Relaxed surfaces of ScIrZn (Cmcm)

Miller indices refer to the conventional cell with roughly a = 4.2 Å, b = 9.3 Å, c = 5.3 Å. A slab's termination, or an adsorbate's site, needn't be the most stable one. Unless it was free, the lattice is the bulk crystal's, which may come from another functional.

A (130) slab (10 Ir, 10 Sc and 10 Zn atoms), relaxed in r2SCAN:
30
Lattice="5.2774 0 0 0 7.7155 0 0 0 25.885" pbc="T T F"
Ir 1.319 4.429 7.714
Sc 1.319 1.801 7.794
Zn 2.675 6.65 7.956
Zn 5.241 6.65 7.956
Sc 3.958 3.827 8.417
Ir 3.958 1.077 8.598
Ir 1.319 0.098 9.865
Sc 1.319 5.033 10.152
Zn 2.649 2.226 10.498
Zn 5.267 2.226 10.498
Sc 3.958 7.116 10.793
Ir 3.958 4.367 11.068
Ir 1.319 3.37 12.41
Sc 1.319 0.642 12.566
Zn 0 5.533 12.942
Zn 2.639 5.533 12.942
Sc 3.958 2.709 13.319
Ir 3.958 7.697 13.475
Ir 1.319 6.699 14.817
Sc 1.319 3.95 15.092
Zn 0.011 1.125 15.387
Zn 2.628 1.125 15.387
Sc 3.958 6.034 15.733
Ir 3.958 3.253 16.02
Ir 1.319 2.274 17.287
Sc 1.319 7.24 17.468
Zn 0.036 4.417 17.929
Zn 2.602 4.417 17.929
Sc 3.958 1.55 18.091
Ir 3.958 6.638 18.171

A (021) slab (20 Ir, 20 Sc and 20 Zn atoms), relaxed in r2SCAN:
60
Lattice="4.1276 0 0 0 14.0067 0 0 0 32.2465" pbc="T T F"
Zn 0 0.056 7.538
Sc 2.064 2.19 8.234
Sc 0 9.021 8.308
Zn 2.064 4.99 8.901
Zn 0 11.859 8.945
Ir 2.064 13.541 8.912
Ir 0 6.46 9.141
Ir 0 3.447 9.402
Ir 2.064 10.321 9.422
Sc 0 0.678 10.316
Sc 2.064 7.651 10.362
Zn 2.064 3.076 10.916
Zn 0 10.05 10.951
Sc 0 5.334 11.531
Sc 2.064 12.296 11.481
Ir 0 2.588 12.374
Ir 2.064 9.584 12.419
Zn 2.064 1.04 12.641
Zn 0 8.043 12.701
Ir 2.064 6.502 12.94
Ir 0 13.493 12.853
Sc 2.064 3.752 13.766
Sc 0 10.771 13.774
Zn 0 6.052 14.412
Zn 2.064 13.048 14.357
Sc 0 1.343 14.983
Sc 2.064 8.354 15.034
Ir 2.064 5.594 15.896
Ir 0 12.603 15.859
Zn 0 4.065 16.123
Zn 2.064 11.068 16.123
Ir 2.064 2.536 16.35
Ir 0 9.533 16.388
Sc 2.064 13.782 17.212
Sc 0 6.787 17.263
Zn 0 2.078 17.835
Zn 2.064 9.088 17.89
Sc 2.064 4.377 18.481
Sc 0 11.365 18.472
Ir 2.064 1.627 19.307
Ir 0 8.643 19.394
Zn 0 0.086 19.546
Zn 2.064 7.09 19.606
Ir 2.064 12.552 19.827
Ir 0 5.542 19.872
Sc 0 2.796 20.716
Sc 2.064 9.84 20.766
Zn 2.064 5.054 21.33
Zn 0 12.086 21.295
Sc 2.064 0.478 21.885
Sc 0 7.451 21.93
Ir 0 4.683 22.844
Ir 2.064 11.815 22.824
Ir 0 1.67 23.105
Zn 2.064 3.14 23.346
Ir 2.064 8.595 23.335
Zn 0 10.277 23.301
Sc 0 13.115 23.938
Sc 2.064 5.939 24.012
Zn 0 8.073 24.708

A (001) slab (6 Ir, 6 Sc and 6 Zn atoms), relaxed in r2SCAN with the first 6 atoms held:
18
Lattice="4.1276 0 0 2.0638 4.6039 0 0 0 29.4128" pbc="T T F"
Ir 2.064 0.829 12.727
Sc 4.128 2.631 12.727
Zn 0 0 14.047
Sc 2.064 1.973 15.366
Ir 4.128 3.775 15.366
Zn 0 0 16.685
Sc 4.128 2.769 7.559
Ir 2.064 1.064 7.709
Zn 4.128 0.004 8.703
Sc 2.064 1.971 10.092
Ir 4.128 3.768 10.107
Zn 4.128 0.006 11.402
Ir 2.064 0.849 18.023
Sc 4.128 2.641 17.977
Zn 2.064 4.57 19.308
Sc 2.064 1.861 20.573
Ir 4.128 3.704 20.616
Zn 2.064 4.355 21.951

A (011) slab (10 Ir, 10 Sc and 10 Zn atoms), relaxed in r2SCAN:
30
Lattice="4.1276 0 0 0 10.613 0 0 0 25.5226" pbc="T T F"
Ir 0 3.935 7.848
Zn 2.064 2.514 7.963
Zn 0 7.935 8.186
Sc 2.064 10.292 8.15
Sc 2.064 5.492 8.446
Ir 0 1.235 8.887
Ir 2.064 8.032 9.638
Sc 0 3.715 10.345
Zn 0 6.632 10.449
Zn 2.064 1.359 10.466
Sc 0 9.611 10.616
Ir 2.064 5.322 11.236
Ir 0 1.436 12.035
Sc 2.064 7.738 12.566
Zn 2.064 0.058 12.761
Zn 0 5.364 12.761
Sc 2.064 2.991 12.956
Ir 0 9.293 13.487
Ir 2.064 5.407 14.287
Sc 0 1.118 14.907
Zn 0 4.097 15.073
Zn 2.064 9.37 15.057
Sc 0 7.014 15.178
Ir 2.064 2.697 15.885
Ir 0 9.494 16.635
Sc 2.064 5.237 17.077
Zn 0 2.793 17.337
Sc 2.064 0.437 17.372
Zn 2.064 8.215 17.559
Ir 0 6.794 17.675
